Relaxed structures: amorphous SiO2/HfO2 with an oxide layer of 75% Ca and 25% Ta

Each slab has the added oxide between SiO2 below and HfO2 above. Learned potentials melted, quenched and relaxed it. DFT then relaxed only its middle, for up to 12 steps.

A slab (Ca6Hf24O107Si24Ta2), relaxed in r2SCAN:
163
Lattice="10.5 0 0 0 10.5 0 0 0 30" pbc="T T F"
O 4.485 0.013 5.311
O 4.401 7.62 5.374
O 4.502 2.638 5.857
Si 3.951 9.093 5.91
O 2.312 8.982 5.951
O 3.802 5.15 6.053
Si 5.057 1.201 6.308
O 6.688 1.162 6.473
O 2.048 3.235 6.685
Si 3.596 3.694 6.702
Si 4.222 6.594 6.654
O 0.42 6.954 7.088
Si 1.615 8.083 7.16
O 10.227 4.294 7.311
O 8.996 0.065 7.36
O 5.656 6.439 7.397
O 4.698 9.013 7.374
O 8.428 6.353 7.586
O 2.917 7.122 7.569
Si 7.608 0.792 7.789
O 4.47 0.941 7.825
Si 0.862 3.185 7.786
Si 9.959 5.845 7.827
O 0.477 1.61 7.968
O 0.916 9.347 7.961
Si 10.395 0.1 8.222
O 4.059 3.789 8.249
Si 6.963 6.134 8.289
Si 5.059 10.08 8.521
O 6.933 4.547 8.579
O 8.03 2.126 8.661
O 6.671 10.283 8.688
O 1.39 3.783 9.212
Si 7.133 3.217 9.446
O 10.202 5.775 9.432
O 5.744 2.441 9.74
Si 4.239 3.065 9.665
O 6.95 7.001 9.668
O 4.253 9.687 9.814
O 10.068 10.38 9.797
O 3.297 1.844 10.218
Si 0.817 4.943 10.291
O 4.17 4.284 10.69
O 7.795 3.501 10.881
O 1.754 6.095 10.927
Si 7.24 7.641 11.144
O 8.554 8.683 11.063
Si 10.014 9.408 11.093
O 0.769 8.458 11.348
Si 4.467 9.196 11.342
O 6.052 8.816 11.358
O 0.176 4.161 11.562
O 3.384 8.069 11.578
Si 3.265 1.422 11.787
Si 1.946 7.381 11.927
O 4.21 0.112 12.163
O 1.772 0.958 12.191
Ca 7.352 0.056 12.283
O 9.808 0.059 12.297
Si 4.261 4.203 12.32
Si 7.27 3.466 12.42
O 7.308 6.709 12.396
O 3.752 2.665 12.668
O 5.896 4.285 12.661
O 3.521 5.452 12.877
Si 0.462 0.93 13.125
O 7.157 2.03 13.097
Si 10.203 3.994 13.103
O 8.547 4.147 13.223
O 10.451 2.421 13.481
O 1.822 7.382 13.524
O 5.09 8.613 13.896
O 0.173 5.061 14.19
Ca 4.99 6.246 14.237
O 7.703 9.527 14.191
Ca 8.364 6.168 14.365
O 0.7 0.083 14.466
O 9.84 7.773 14.659
Si 6.373 8.835 14.852
Ca 3.292 9.749 14.85
O 4.296 4.096 14.979
Hf 0.953 6.748 15.305
Hf 9.574 9.612 15.286
Ca 7.737 2.689 15.381
O 6.905 7.446 15.478
O 4.069 1.3 15.857
O 7.195 4.903 15.948
O 5.773 9.762 16.027
O 8.633 0.68 16.072
O 1.766 8.513 16.151
O 4.591 6.774 16.428
Ta 4.224 3.139 16.457
O 1.96 5.558 16.625
O 10.064 6.404 16.959
O 6.018 2.381 17.078
Hf 6.437 6.252 17.177
O 8.97 2.854 17.33
O 9.9 9.236 17.26
Hf 5.225 0.424 17.419
O 2.608 3.048 17.515
O 4.916 4.577 17.697
Ca 0.295 4.315 17.847
Hf 3.409 6.039 17.84
O 0.708 0.832 17.9
O 3.174 0.143 18.047
Hf 9.213 0.788 18.02
Hf 1.48 9.337 17.965
O 7.601 7.811 18.208
O 7.077 0.618 18.47
Hf 7.395 3.092 18.593
Hf 9.561 7.315 18.646
O 2.883 7.88 18.615
O 5.289 9.387 18.73
O 7.205 5.047 18.867
Hf 2.216 1.71 19.022
O 5.158 6.733 19.001
O 0.523 8.412 19.525
Hf 7.139 9.268 19.52
O 10.073 5.64 19.629
O 8.894 2.226 19.73
O 3.382 4.896 19.757
O 8.985 10.01 19.774
O 1.103 3.261 19.893
O 5.958 3.042 20.026
Hf 5.391 5.008 20.027
Ta 4.18 8.33 20.012
O 1.083 0.66 20.476
O 3.558 2.054 20.503
O 8.687 7.572 20.738
O 3.438 9.837 20.761
O 6.003 8.314 20.891
Hf 10.293 2.192 21.208
Hf 2.524 3.915 21.382
O 3.535 7.177 21.359
Hf 9.897 9.233 21.556
Hf 5.273 2.029 21.706
O 6.036 5.787 21.724
Hf 9.996 5.771 21.654
O 6.053 0.131 21.803
O 1.508 5.501 21.948
Hf 2.412 0.41 22.183
O 9.601 3.835 22.23
O 9.56 0.667 22.326
Hf 7.274 7.454 22.265
O 1.659 2.338 22.356
O 7.081 2.542 22.521
O 4.293 3.962 22.457
O 1.126 9.465 22.487
O 0.04 7.376 22.735
Hf 2.131 7.534 22.738
O 8.216 9.133 22.882
O 4.128 1.153 23.007
O 8.337 5.875 22.971
Hf 7.849 0.791 23.441
O 3.248 9.267 23.439
Hf 5.167 9.718 23.421
Hf 4.935 5.675 23.48
O 5.733 7.746 23.591
Hf 7.974 3.918 23.656
O 3.181 6.407 23.983
O 6.319 4.677 24.455
O 6.407 0.099 24.611
O 8.572 2.263 24.56

A slab (Ca6Hf24O107Si24Ta2), relaxed in r2SCAN:
163
Lattice="10.5 0 0 0 10.5 0 0 0 29" pbc="T T F"
O 0.985 2.749 5.373
O 1.237 5.369 5.5
O 4.037 5.784 5.571
O 2.121 0.061 5.747
O 10.129 0.573 5.748
O 2.299 7.861 5.725
O 9.185 4.072 5.956
Si 2.515 6.272 6.048
Si 1.067 1.28 6.082
O 7.373 2.01 6.135
Si 0.334 4.105 6.07
O 6.572 4.59 6.059
O 6.233 7.219 6.119
O 8.583 8.67 6.052
Si 5.492 5.781 6.385
Si 7.741 3.559 6.587
Si 1.964 9.177 6.622
O 6.373 9.893 6.592
Si 9.562 9.841 6.66
Si 7.108 8.425 6.751
Si 7.122 0.737 7.15
O 0.416 9.106 7.172
O 8.574 0.166 7.677
O 1.441 1.63 7.651
O 0.587 4.054 7.671
O 2.531 6.176 7.665
O 5.068 5.57 7.945
O 2.905 9.26 7.948
O 7.752 3.458 8.242
O 3.155 3.699 8.216
O 7.347 8.009 8.311
O 6.284 1.317 8.406
Si 1.657 3.068 8.387
Si 3.575 5.255 8.5
Si 7.014 2.48 9.338
O 8.69 6.032 9.47
Si 2.929 9.48 9.58
Si 7.96 7.525 9.677
O 1.45 2.858 9.936
O 9.128 8.621 9.929
O 1.278 9.482 9.877
O 0.566 6.917 10.039
O 3.504 8.02 10.032
O 5.841 3.248 10.142
O 3.225 5.485 10.063
Si 10.095 5.673 10.079
O 3.647 0.076 10.44
O 8.174 2.047 10.373
Si 0.167 8.502 10.37
O 7.001 7.292 10.934
O 10.337 4.462 10.989
Si 3.334 6.794 11.028
Si 0.741 3.058 11.362
O 10.253 1.866 11.642
Si 5.919 3.368 11.778
O 4.657 6.552 11.873
Si 8.532 1.917 12.038
O 6.639 4.829 12.022
O 0.026 8.715 11.991
Si 6.218 6.375 12.056
O 2.174 7.099 12.123
O 6.744 2.108 12.359
O 4.425 3.353 12.359
O 8.587 0.3 12.496
O 1.803 3.47 12.477
Ca 4.481 0.311 12.602
Si 9.488 9.62 13.023
O 8.868 3.003 13.246
Si 3.151 3.213 13.399
O 6.45 6.968 13.531
Ta 1.576 8.364 13.48
O 8.515 8.424 13.499
O 2.974 9.408 13.817
O 3.187 1.707 13.942
O 6.119 9.689 13.86
O 0.217 9.833 14.049
Si 6.968 8.384 14.152
O 3.255 4.348 14.534
O 1.078 7.3 14.853
O 7.845 5.016 15.048
Ta 8.998 3.505 15.107
O 0.076 4.898 15.091
Ca 1.59 0.764 15.308
Ca 9.227 6.672 15.262
Ca 5.599 5.475 15.607
O 0.011 2.307 15.677
O 7.596 2.332 15.706
O 7.3 8.11 15.689
Hf 1.946 5.425 15.771
Ca 6.756 0.215 15.882
O 3.619 6.689 15.949
O 1.955 4.002 17.211
O 9.04 3.909 17.326
O 5.697 4.002 17.349
O 1.907 1.301 17.446
O 1.998 9.046 17.415
O 5.52 9.16 17.385
O 5.727 1.306 17.476
O 1.613 6.483 17.518
O 9.083 6.68 17.519
O 9.109 9.165 17.52
Ca 3.829 2.668 17.643
O 5.694 6.643 17.587
O 9.004 1.395 17.697
Hf 3.845 7.887 17.658
Hf 0.252 2.611 17.759
Hf 7.295 2.705 17.84
Hf 7.307 7.973 17.885
Hf 0.28 8.027 18.043
Hf 9.056 5.289 19.044
Hf 2.104 0.052 19.06
Hf 5.465 0.06 19.077
Hf 9.043 0.053 19.126
Hf 2.037 5.221 19.093
Hf 5.538 5.233 19.053
O 0.284 4.141 19.206
O 3.777 4.225 19.235
O 3.781 9.373 19.193
O 7.337 4.178 19.295
O 3.708 6.723 19.346
O 7.256 9.44 19.26
O 0.337 9.434 19.426
O 0.32 1.447 19.507
O 3.784 1.36 19.518
O 7.251 1.465 19.547
O 7.369 6.714 19.516
O 0.231 6.702 19.586
O 2.029 0.293 21.189
O 5.538 0.296 21.187
O 9.039 0.295 21.183
O 2.027 5.544 21.191
O 5.536 5.549 21.187
O 9.034 5.549 21.194
O 2.032 2.817 21.389
O 5.535 2.82 21.379
O 9.033 2.823 21.381
O 2.042 8.07 21.386
O 5.541 8.073 21.378
O 9.044 8.07 21.386
Hf 0.281 1.702 21.672
Hf 3.785 1.705 21.674
Hf 7.286 1.705 21.668
Hf 0.291 6.953 21.679
Hf 3.791 6.956 21.673
Hf 7.291 6.956 21.674
Hf 2.033 4.288 22.774
Hf 5.536 4.29 22.768
Hf 9.033 4.289 22.774
Hf 2.042 9.538 22.775
Hf 5.544 9.538 22.769
Hf 9.044 9.541 22.77
O 0.285 0.327 23.144
O 3.788 0.329 23.143
O 7.295 0.329 23.138
O 3.783 5.58 23.14
O 7.282 5.581 23.146
O 0.279 3.136 23.201
O 3.787 3.14 23.199
O 7.283 3.139 23.197
O 0.285 5.578 23.151
O 0.296 8.385 23.206
O 3.797 8.388 23.201
O 7.29 8.389 23.199

A slab (Ca6Hf24O107Si24Ta2), relaxed in r2SCAN:
163
Lattice="10.5 0 0 0 10.5 0 0 0 29" pbc="T T F"
O 5.09 1.649 5.473
O 2.459 2.173 5.489
O 3.092 10.142 5.456
O 7.808 2.2 5.738
O 2.63 7.328 5.763
Si 3.602 1.123 5.958
O 6.095 4.151 6
O 10.441 2.784 6.053
O 2.141 4.635 6.146
O 9.418 0.23 6.216
Si 6.279 2.517 6.19
O 0.182 6.115 6.208
Si 3.26 8.761 6.306
Si 1.507 3.139 6.385
Si 9.194 1.832 6.515
Si 1.749 6.162 6.539
O 4.846 8.746 6.529
O 8.343 5.433 6.645
O 9.32 8.074 6.773
O 6.265 6.781 6.945
Si 6.777 5.261 6.99
Si 9.443 6.507 7.144
O 7.219 9.412 7.068
Si 8.832 9.543 7.169
Si 6.088 8.315 7.436
O 3.617 1.126 7.589
O 6.202 2.205 7.789
O 2.619 8.9 7.784
O 1.699 2.822 7.98
O 8.988 1.961 8.139
O 1.749 6.509 8.146
O 6.53 4.688 8.49
Si 3.077 2.262 8.616
O 4.138 3.494 8.716
O 9.324 9.931 8.668
O 9.465 6.393 8.776
Si 5.746 3.326 8.867
Si 2.61 7.685 8.858
O 5.972 8.357 9.068
O 3.969 6.852 9.172
Si 9.089 0.885 9.394
Si 5.239 7.317 10.087
O 10.39 1.394 10.185
O 2.779 1.934 10.163
O 2.206 8.327 10.282
O 6.162 3.345 10.442
Si 9.368 6.197 10.375
O 7.876 0.808 10.482
Ca 1.749 4.433 10.459
O 6.074 6.072 10.556
O 8.38 4.92 10.743
O 8.768 7.618 10.838
Si 6.806 4.739 11.086
O 0.274 5.878 11.05
O 3.68 10.307 11.339
O 4.626 7.998 11.399
Si 3.216 8.766 11.513
Si 2.88 1.155 11.624
Si 0.138 1.7 11.773
O 0.573 3.222 11.97
Si 7.866 0.527 12.14
O 1.414 0.75 12.143
O 3.14 4.864 12.146
Si 8.896 8.138 12.375
O 7.905 9.416 12.423
O 9.384 1.08 12.595
O 3.534 2.098 12.743
O 6.566 4.702 12.662
O 10.389 8.751 12.706
O 2.514 8.463 12.905
O 6.815 1.169 13.11
Ca 10.406 5.14 13.267
O 8.691 6.885 13.334
Ta 3.255 3.804 13.583
Si 1.104 8.42 13.716
Si 6.104 5.204 14.125
O 5.763 6.749 14.421
O 0.992 7.005 14.446
O 4.841 4.231 14.491
O 1.784 4.262 14.586
O 9.762 2.698 14.758
O 1.148 9.679 14.784
Ca 9.626 0.417 15.028
O 4.42 9.547 15.033
O 7.333 4.904 15.125
Ca 6.17 0.635 15.189
Ca 8.171 7.123 15.501
O 9.892 5.344 15.645
O 8.047 9.47 15.681
Ta 8.765 3.773 15.8
O 3.318 1.636 15.926
O 3.332 6.247 15.946
Hf 4.661 7.716 15.863
Hf 2.723 10.226 15.909
Hf 1.43 5.772 16.135
O 7.375 2.444 16.263
O 3.165 8.672 17.054
O 6.168 7.884 17.174
O 1.525 0.549 17.489
O 9.296 0.499 17.506
O 1.484 4.066 17.512
O 1.065 7.157 17.572
O 6.534 0.368 17.661
Hf 2.52 2.292 17.696
O 9.161 3.629 17.651
O 8.787 7.463 17.685
Hf 8.043 9.301 17.727
Hf 8.006 1.949 18.154
O 4.2 1.956 18.657
O 4.25 6.346 18.738
Hf 2.738 7.679 18.847
Hf 0.223 0.359 19.163
Hf 0.098 3.933 19.205
Ca 5.206 4.153 19.221
Hf 10.23 7.282 19.175
Hf 5.861 7.419 19.194
Hf 5.318 0.329 19.268
O 4.318 9.067 19.323
O 9.503 9.274 19.302
O 9.568 2.096 19.508
O 9.523 5.512 19.503
O 1.585 2.247 19.563
O 6.689 2.152 19.633
O 1.539 9.151 19.649
O 6.875 9.24 19.615
O 6.738 5.752 19.68
O 1.618 6.023 19.696
O 0.364 0.488 21.299
O 5.614 0.483 21.31
O 0.359 3.984 21.299
O 5.609 3.978 21.312
O 0.362 7.485 21.3
O 5.611 7.474 21.312
O 2.893 0.483 21.494
O 8.142 0.481 21.504
O 2.889 3.987 21.497
O 8.136 3.978 21.512
O 2.891 7.485 21.496
O 8.139 7.48 21.507
Hf 1.776 2.234 21.778
Hf 7.025 2.228 21.799
Hf 1.775 5.735 21.78
Hf 7.025 5.729 21.798
Hf 1.776 9.235 21.78
Hf 7.028 9.23 21.794
Hf 4.359 0.481 22.891
Hf 9.617 0.482 22.889
Hf 4.358 3.982 22.893
Hf 9.617 3.979 22.891
Hf 4.358 7.481 22.893
Hf 9.615 7.481 22.89
O 0.412 2.234 23.256
O 3.213 2.234 23.307
O 5.655 2.228 23.271
O 8.47 2.228 23.324
O 0.411 5.732 23.257
O 3.212 5.735 23.312
O 5.656 5.727 23.271
O 8.471 5.732 23.32
O 0.41 9.237 23.255
O 3.212 9.233 23.315
O 5.654 9.231 23.262
O 8.469 9.233 23.32

A slab (Ca6Hf24O107Si24Ta2), relaxed in r2SCAN:
163
Lattice="10.5 0 0 0 10.5 0 0 0 29" pbc="T T F"
O 4.387 8.602 5.327
O 2.157 7.042 5.467
O 7.006 9.18 5.492
O 1.742 9.541 5.545
O 4.971 0.527 5.738
O 9.665 8.575 5.755
Si 2.89 8.423 5.903
Si 5.517 9.542 6.044
O 10.315 5.756 6.147
O 5.868 2.868 6.182
O 2.182 4.626 6.207
O 10.125 0.453 6.275
O 7.888 6.806 6.251
Si 8.16 8.385 6.326
O 8.047 4.34 6.352
Si 1.388 6 6.445
Si 0.329 9.527 6.365
O 3.144 2.26 6.49
Si 4.702 1.822 6.649
O 0.4 2.81 6.666
Si 8.85 5.644 6.816
Si 1.938 3.24 6.97
Si 7.188 3.207 7.074
Si 9.874 1.693 7.247
O 8.286 2.009 7.229
O 3.113 8.473 7.52
O 5.635 9.435 7.657
O 8.072 8.752 7.92
O 0.643 9.047 7.903
O 1.496 6.551 7.976
O 4.987 1.571 8.241
O 8.966 5.626 8.439
Si 1.843 8.073 8.444
O 6.578 3.609 8.543
O 1.97 3.516 8.555
O 10.328 1.296 8.732
Si 6.776 9.222 8.784
Si 5.473 2.701 9.353
O 6.398 7.983 9.718
O 7.01 10.497 9.761
O 4.168 3.469 9.974
Si 2.551 3.73 10.035
Si 9.021 5.693 10.041
O 1.955 8.306 10.001
O 9.489 9.613 10.132
Si 10.156 0.592 10.152
O 9.852 7.046 10.332
O 6.269 2.184 10.708
O 9.887 4.506 10.715
O 2.036 5.129 10.74
O 7.534 5.87 10.688
O 8.978 1.525 10.794
O 1.094 0.25 10.887
Si 7.44 1.029 10.935
O 1.551 2.861 11.039
Si 6.806 7.283 11.13
Si 9.517 8.365 11.155
Si 1.587 9.216 11.277
Si 0.786 4.315 11.551
O 8.047 8.225 11.821
O 5.571 7.411 12.098
O 0.31 8.612 12.124
O 2.952 9.136 12.092
O 7.343 0.645 12.518
O 3.751 1.102 12.642
O 0.659 4.248 13.112
Ca 5.427 2.354 13.173
Si 3.407 10.185 13.226
Ca 1.542 2.006 13.328
O 7.271 6.178 13.547
O 3.894 3.941 13.558
Ca 4.865 6.007 13.601
O 9.87 1.457 13.72
Si 8.384 0.947 13.929
Ca 6.84 8.589 13.937
O 4.573 9.486 14.203
O 2.171 10.285 14.297
O 7.339 2.039 14.585
O 8.385 10.024 14.678
O 5.853 4.48 15.3
Ta 7.456 5.896 15.335
O 2.024 2.599 15.536
Hf 3.557 3.839 15.49
Ca 0.106 4.114 15.476
O 8.241 4.114 15.539
O 5.856 7.082 15.642
Ca 0 9.497 15.598
O 8.863 7.085 15.725
O 5.257 2.265 15.792
Si 6.803 3.14 15.764
O 2.289 5.38 15.753
Ta 3.469 9.512 15.842
O 2.087 8.263 15.965
O 3.472 0.68 16.547
O 0.015 5.591 17.316
Hf 1.782 6.626 17.273
O 4.401 8.789 17.316
O 6.935 2.938 17.424
O 0.276 3.022 17.509
O 7.256 5.725 17.473
O 0.948 0.188 17.564
Hf 1.907 1.926 17.639
O 3.645 3.415 17.594
O 0.134 8.158 17.588
O 3.767 6.254 17.744
O 7.357 8.313 17.711
Hf 5.639 7.047 17.846
Hf 5.102 1.886 17.88
Hf 8.985 6.959 17.902
O 5.847 0.218 18.627
O 9.042 0.186 18.888
O 3.406 1.004 18.919
Hf 0.124 4.256 19.075
Hf 7.299 4.253 19.099
O 1.824 5.618 19.125
Hf 0.193 9.551 19.058
Hf 3.667 4.697 19.197
Hf 3.904 9.629 19.2
Hf 7.446 9.657 19.172
O 5.572 5.537 19.298
O 8.94 5.55 19.333
O 1.919 3.068 19.55
O 2.131 8.667 19.458
O 5.489 3.004 19.567
O 8.94 3.092 19.642
O 9.08 8.229 19.629
O 5.493 8.292 19.611
O 0.276 9.489 21.247
O 3.775 9.484 21.247
O 7.269 9.488 21.25
O 0.267 4.238 21.251
O 3.768 4.239 21.252
O 7.27 4.235 21.251
O 0.268 1.713 21.445
O 3.771 1.711 21.438
O 7.266 1.71 21.442
O 0.265 6.962 21.445
O 3.769 6.959 21.448
O 7.273 6.957 21.439
Hf 2.019 2.828 21.731
Hf 5.518 2.83 21.733
Hf 9.017 2.828 21.733
Hf 2.018 8.075 21.73
Hf 5.521 8.076 21.732
Hf 9.018 8.078 21.73
Hf 0.27 0.24 22.831
Hf 3.771 0.24 22.829
Hf 7.267 0.242 22.833
Hf 0.264 5.49 22.836
Hf 3.766 5.49 22.838
Hf 7.269 5.492 22.835
O 2.016 4.194 23.206
O 5.515 4.198 23.208
O 9.016 4.198 23.206
O 2.023 9.444 23.202
O 5.522 9.447 23.204
O 9.023 9.451 23.198
O 2.023 1.386 23.254
O 5.516 1.391 23.261
O 9.017 1.391 23.26
O 2.012 6.636 23.26
O 5.521 6.639 23.259
O 9.014 6.642 23.265

A slab (Ca6Hf24O107Si24Ta2), relaxed in r2SCAN:
163
Lattice="10.5 0 0 0 10.5 0 0 0 29" pbc="T T F"
O 2.104 0.169 5.427
O 1.002 2.716 5.364
O 2.278 7.878 5.386
O 9.487 4.816 5.481
O 1.642 5.239 5.493
O 3.65 2.209 5.629
O 10.461 9.365 5.689
Si 0.465 4.179 5.906
Si 2.14 1.703 5.979
Si 1.547 9.244 5.968
O 7.857 9.764 6.035
O 6.905 5.936 6.13
O 4.192 6.049 6.071
Si 2.596 6.413 6.091
O 9.032 7.354 6.072
O 5.622 3.816 6.228
Si 8.516 5.862 6.343
O 6.033 1.217 6.401
Si 9.152 8.893 6.5
Si 4.952 2.414 6.577
Si 5.515 5.344 6.744
Si 6.982 0.121 7.103
O 0.287 3.91 7.497
O 2.01 1.713 7.615
O 2.138 6.531 7.646
O 1.738 9.137 7.571
O 8.753 5.523 7.906
O 6.092 9.52 7.933
O 8.085 0.843 8.087
O 4.447 2.524 8.127
O 9.304 9.105 8.136
O 5.449 5.414 8.38
O 3.814 0.083 8.495
Si 2.284 7.912 8.468
Si 9.769 4.477 8.597
Si 3.244 1.565 8.657
O 3.886 8.082 8.717
Si 4.805 9.402 8.904
Si 9.063 10.464 9.082
O 9.021 3.329 9.399
O 10.485 0.361 9.618
O 10.45 5.539 9.664
O 1.573 7.578 9.904
Si 5.612 5.272 9.983
O 2.863 2.17 10.098
O 2.374 4.893 10.284
O 7.169 4.934 10.335
O 8.038 10.288 10.393
Si 1.253 6.017 10.539
O 5.179 9.278 10.483
O 4.734 4.045 10.569
Si 8.104 3.631 10.718
O 5.273 6.656 10.702
Si 3.205 3.602 10.845
O 7.184 2.315 10.952
Ca 1.136 9.886 11.127
Ca 8.998 6.868 11.178
Si 7.741 0.894 11.55
Si 5.061 8.026 11.582
O 9.053 4.181 11.866
O 0.78 6.271 12.025
O 9.167 1.381 12.157
O 9.94 8.847 12.235
O 2.878 3.321 12.378
O 3.713 8.013 12.417
O 6.478 8.115 12.453
O 1.23 1.128 12.643
O 6.743 0.346 12.686
O 8.214 6.317 13.154
Si 10.262 1.435 13.322
O 4.322 0.954 13.557
Si 7.283 7.513 13.722
Ta 2.777 1.95 13.789
Hf 9.409 4.693 13.848
Ca 2.181 6.992 13.806
Si 9.879 9.121 13.81
Si 5.89 0.624 14.058
O 10.396 2.834 14.115
O 9.747 0.207 14.303
O 8.485 8.48 14.433
O 0.847 8.756 14.471
O 6.471 1.969 14.736
O 0.028 5.803 14.927
O 6.376 7.021 14.937
O 3.211 3.31 14.998
O 5.902 9.84 15.044
O 1.854 0.9 15.081
O 8.102 4.43 15.29
O 3.779 6.516 15.601
O 3.292 9.205 15.779
Hf 5.084 8.173 16.085
Ta 1.549 9.737 16.129
Hf 7.159 2.92 16.348
Ca 8.612 6.544 16.274
Hf 3.591 4.737 16.381
Ca 0.278 2.809 16.483
Ca 8.185 10.298 16.587
O 8.801 1.972 16.675
O 10.216 9.015 16.767
O 5.373 4.075 16.949
O 1.834 4.327 17.143
O 7.024 8.275 17.113
O 6.333 1.265 17.443
O 1.292 0.706 17.457
O 1.875 8.47 17.735
O 7.52 4.556 18.036
O 4.669 7.962 18.103
O 10.226 4.512 18.541
O 3.719 2.239 18.629
O 3.692 5.311 18.597
Hf 10.437 8.529 18.709
O 8.988 6.99 18.788
Hf 5.564 4.663 18.892
O 8.769 9.542 18.903
Hf 5.357 1.145 19.07
Hf 1.718 4.746 19.071
Hf 7.18 8.307 19.065
Hf 2.165 1.155 19.186
Hf 3.118 8.369 19.242
O 3.7 10.252 19.294
Hf 8.694 5.147 19.439
O 6.507 6.324 19.722
O 1.264 6.674 19.669
O 1.286 2.893 19.79
O 6.092 2.965 19.776
O 1.16 9.797 19.797
O 6.238 9.905 19.777
O 2.489 1.203 21.384
O 7.736 1.199 21.372
O 2.492 4.701 21.39
O 7.739 4.706 21.374
O 2.489 8.196 21.384
O 7.737 8.198 21.378
O 5.209 1.192 21.572
O 10.464 1.202 21.573
O 5.214 4.695 21.581
O 10.465 4.698 21.578
O 5.212 8.192 21.578
O 10.463 8.2 21.572
Hf 6.325 2.944 21.856
Hf 1.082 2.95 21.872
Hf 1.083 6.449 21.869
Hf 6.331 6.445 21.866
Hf 1.08 9.949 21.863
Hf 6.326 9.944 21.861
Hf 3.745 1.191 22.969
Hf 8.992 1.199 22.957
Hf 3.748 4.692 22.974
Hf 8.992 4.698 22.961
Hf 3.744 8.191 22.969
Hf 8.995 8.199 22.96
O 2.453 2.944 23.347
O 7.7 2.951 23.323
O 7.702 6.45 23.34
O 2.453 6.451 23.346
O 2.453 9.948 23.335
O 7.701 9.955 23.33
O 4.896 2.938 23.391
O 10.14 2.947 23.393
O 4.896 6.441 23.396
O 10.142 6.451 23.387
O 4.896 9.941 23.394
O 10.142 9.949 23.386

A slab (Ca6Hf24O107Si24Ta2), relaxed in r2SCAN:
163
Lattice="10.5 0 0 0 10.5 0 0 0 29" pbc="T T F"
O 3.56 4.599 5.221
O 1.228 3.155 5.424
O 5.62 2.829 5.547
O 6.222 5.467 5.475
O 1.014 5.761 5.574
O 0.452 0.403 5.818
O 6.392 0.08 5.932
Si 5.069 4.354 5.867
Si 2.032 4.522 5.872
O 8.871 6.285 5.888
O 6.923 8.059 5.996
O 0.21 8.219 6.078
Si 7.275 6.494 6.23
Si 0.953 1.858 6.385
Si 10.4 6.647 6.375
Si 6.131 1.59 6.499
Si 7.186 9.444 6.811
Si 10.399 9.663 6.751
O 8.786 9.761 6.921
O 2.431 1.623 6.994
O 7.603 1.926 7.058
O 10.278 2.245 7.439
O 4.848 4.446 7.474
O 2.263 4.556 7.484
O 5.017 1.381 7.652
O 8.531 4.134 7.814
O 7.056 6.276 7.821
Si 8.781 2.547 7.946
O 0.083 6.417 7.985
Si 3.51 1.493 8.186
O 0.661 9.747 8.197
O 6.623 9.384 8.346
Si 3.548 4.322 8.443
Si 7.683 5.137 8.752
O 3.064 0.186 8.995
O 3.448 2.837 9.091
Si 1.586 10.13 9.429
O 9.062 2.121 9.515
Si 10.147 6.601 9.536
O 3.408 5.383 9.613
O 6.67 4.311 9.719
O 8.818 5.715 9.774
Si 5.988 9.261 9.847
O 4.53 8.522 9.864
O 9.665 8.093 9.998
O 0.752 0.689 10.296
O 1.949 8.851 10.314
O 0.906 6.087 10.414
O 6.976 8.123 10.502
Si 10.229 1.872 10.631
O 5.857 0.094 10.689
Si 2.428 5.769 10.837
Si 3.379 8.483 10.974
Si 8.454 8.492 11.022
O 0.672 3.123 11.066
Si 6.594 3.803 11.289
O 8.46 10.088 11.267
O 7.156 2.264 11.385
O 3.22 6.985 11.514
O 5.145 3.669 11.893
Si 7.931 0.95 12.014
O 2.439 4.64 11.994
O 9.452 1.642 12.058
O 7.552 4.807 12.179
Ca 4.9 1.294 12.3
O 3.552 9.422 12.32
Si 1.703 3.224 12.37
O 8.614 7.633 12.383
O 2.788 2.12 12.722
Ca 9.277 3.667 13.266
Ta 7.584 6.426 13.428
O 7.293 0.824 13.471
Ca 4.085 4.59 13.611
O 5.675 6.151 13.581
O 0.904 3.464 13.736
O 2.066 7.582 13.799
Si 2.994 8.906 13.792
O 8.877 5.572 14.372
O 4.365 8.607 14.696
O 2.19 9.902 14.768
O 7.204 7.74 14.873
Ca 1.708 1.741 15.084
O 5.962 2.351 15.169
O 8.85 2.744 15.196
O 8.934 10.451 15.43
Ta 7.701 1.392 15.502
Hf 5.303 6.819 15.527
O 3.662 3.523 15.706
O 3.371 6.128 15.678
Hf 1.602 7.531 15.768
O 3.758 1.022 15.869
O 10.137 7.826 15.933
Si 4.68 2.329 16.139
O 6.396 5.324 16.142
Hf 8.397 8.724 16.215
O 6.282 10.234 16.346
Ca 9.528 5.448 16.532
Hf 4.091 9.667 16.484
O 1.212 6.013 17.144
Hf 2.771 4.717 17.2
O 2.421 8.655 17.158
O 1.501 3.025 17.287
O 5.184 7.783 17.308
O 7.762 1.711 17.491
O 8.012 7.044 17.571
O 5.036 2.236 17.72
O 8.465 4.41 18.137
O 4.625 4.918 18.079
Hf 6.671 5.461 18.11
O 8.405 9.599 18.08
Hf 6.476 0.236 18.347
O 4.475 10.021 18.438
Ca 1.293 7.719 19.071
Hf 1.415 2.668 19.281
Hf 8.132 2.829 19.256
O 2.639 4.236 19.27
Hf 4.812 8.179 19.332
Hf 4.603 3.301 19.407
Hf 8.163 8.063 19.364
O 6.464 4.072 19.593
O 9.986 2.043 19.713
O 6.449 6.83 19.717
O 6.525 9.322 19.743
O 6.514 1.613 19.833
O 3.041 1.72 19.785
O 3.211 7.128 19.798
O 9.844 7.106 19.816
O 1.237 2.934 21.467
O 4.74 2.938 21.464
O 8.231 2.941 21.468
O 1.253 8.184 21.46
O 4.747 8.187 21.46
O 8.239 8.188 21.467
O 1.242 0.408 21.656
O 4.746 0.412 21.655
O 8.244 0.411 21.658
O 1.246 5.656 21.66
O 4.746 5.659 21.662
O 8.245 5.662 21.67
Hf 2.994 1.526 21.945
Hf 6.494 1.53 21.947
Hf 9.993 1.524 21.949
Hf 2.997 6.775 21.946
Hf 9.998 6.772 21.95
Hf 6.494 6.778 21.952
Hf 1.248 9.437 23.045
Hf 4.747 9.44 23.044
Hf 8.245 9.441 23.05
Hf 1.243 4.188 23.052
Hf 4.742 4.189 23.052
Hf 8.241 4.189 23.057
O 2.992 2.895 23.419
O 6.487 2.896 23.425
O 9.987 2.892 23.423
O 3.001 8.145 23.418
O 6.491 8.147 23.424
O 10.002 8.143 23.416
O 2.995 0.087 23.47
O 6.497 0.09 23.472
O 9.995 0.084 23.475
O 2.991 5.338 23.478
O 6.492 5.339 23.482
O 9.997 5.334 23.482
